Relaxed surfaces of HgTe (F-43m)

Miller indices refer to the conventional cell with roughly a = 6.5 Å. A slab's termination, or an adsorbate's site, needn't be the most stable one. Unless it was free, the lattice is the bulk crystal's, which may come from another functional.

A (110) slab (4 Hg and 4 Te atoms), relaxed in RPBE with the first 4 atoms held:
8
Lattice="4.7774 0 0 0 6.7563 0 0 0 21.4261" pbc="T T F"
Hg 2.389 3.378 9.519
Te 0 5.067 9.519
Hg 0 0 11.907
Te 2.389 1.689 11.907
Te 2.389 1.885 7.004
Hg 0 0.534 7.71
Hg 2.389 3.912 13.716
Te 0 5.263 14.423

A (110) slab (4 Hg and 4 Te atoms), relaxed in RPBE with the first 4 atoms held:
8
Lattice="4.7774 0 0 0 6.7563 0 0 0 21.4261" pbc="T T F"
Te 2.389 1.885 5.754
Hg 0 0.534 6.46
Hg 2.389 3.378 8.269
Te 0 5.067 8.269
Te 2.389 1.646 10.626
Hg 0 6.651 10.779
Hg 2.389 3.809 12.47
Te 0 5.163 13.238

A (110) slab with CO2H added as an adsorbate (1 C, 1 H, 8 Hg, 2 O and 8 Te atoms), relaxed in RPBE with the first 8 atoms held:
20
Lattice="4.7774 6.7563 0 -4.7774 6.7563 0 0 0 21.4261" pbc="T T F"
Te -2.389 8.642 5.754
Te 2.389 8.642 5.754
Hg 0 0.534 6.46
Hg 0 7.29 6.46
Hg -2.389 3.378 8.269
Hg 2.389 3.378 8.269
Te 0 5.067 8.269
Te 0 11.823 8.269
Hg -0.006 0.166 10.52
Te -2.358 8.517 10.744
Te 2.336 8.504 10.736
Hg -0.024 6.646 10.769
Hg -1.927 3.785 12.57
Hg 2.056 3.876 12.559
Te 0.033 11.701 13.029
Te 0.018 5.468 13.561
C -0.156 13.275 14.561
O 3.591 7.061 14.886
O -3.708 6.795 15.097
H -3.854 7.496 15.77

A (110) slab with CO2H added as an adsorbate (1 C, 1 H, 8 Hg, 2 O and 8 Te atoms), relaxed in RPBE with the first 8 atoms held:
20
Lattice="4.7774 6.7563 0 -4.7774 6.7563 0 0 0 21.4261" pbc="T T F"
Te -2.389 8.642 5.754
Te 2.389 8.642 5.754
Hg 0 0.534 6.46
Hg 0 7.29 6.46
Hg -2.389 3.378 8.269
Hg 2.389 3.378 8.269
Te 0 5.067 8.269
Te 0 11.823 8.269
Hg 0.011 0.13 10.548
Te 2.344 8.478 10.716
Hg -0.059 6.652 10.762
Te -2.368 8.531 10.755
Hg -1.95 3.755 12.548
Hg 2.047 3.866 12.619
Te 0.042 11.718 13.034
Te -0.037 5.485 13.538
C -0.014 13.39 14.534
O 3.773 7.279 14.749
H -2.936 6.242 14.86
O -3.616 6.871 15.173

A (110) slab (8 Hg and 8 Te atoms), relaxed in RPBE with the first 8 atoms held:
16
Lattice="4.7774 6.7563 0 -4.7774 6.7563 0 0 0 21.4261" pbc="T T F"
Te -2.389 8.642 5.754
Te 2.389 8.642 5.754
Hg 0 0.534 6.46
Hg 0 7.29 6.46
Hg -2.389 3.378 8.269
Hg 2.389 3.378 8.269
Te 0 5.067 8.269
Te 0 11.823 8.269
Te -2.406 8.404 10.628
Te 2.368 8.387 10.617
Hg -0.034 6.643 10.772
Hg -0.014 13.396 10.788
Hg -2.402 3.772 12.472
Hg 2.391 3.801 12.494
Te -0.022 5.135 13.23
Te -0.004 11.906 13.247

A (110) slab with CO2H added as an adsorbate (1 C, 1 H, 8 Hg, 2 O and 8 Te atoms), relaxed in RPBE with the first 8 atoms held:
20
Lattice="4.7774 6.7563 0 -4.7774 6.7563 0 0 0 21.4261" pbc="T T F"
Te -2.389 8.642 5.754
Te 2.389 8.642 5.754
Hg 0 0.534 6.46
Hg 0 7.29 6.46
Hg -2.389 3.378 8.269
Hg 2.389 3.378 8.269
Te 0 5.067 8.269
Te 0 11.823 8.269
Te -2.372 8.46 10.647
Te 2.355 8.444 10.651
Hg -0.025 6.654 10.786
Hg 0 13.468 10.766
Hg -2.344 3.878 12.473
Hg 2.341 3.759 12.625
Te 0.009 5.235 13.263
Te 0.003 11.94 13.292
O -1.853 9.293 14.786
O 0.196 10.302 15.096
C -0.756 9.478 15.356
H -0.529 8.839 16.245
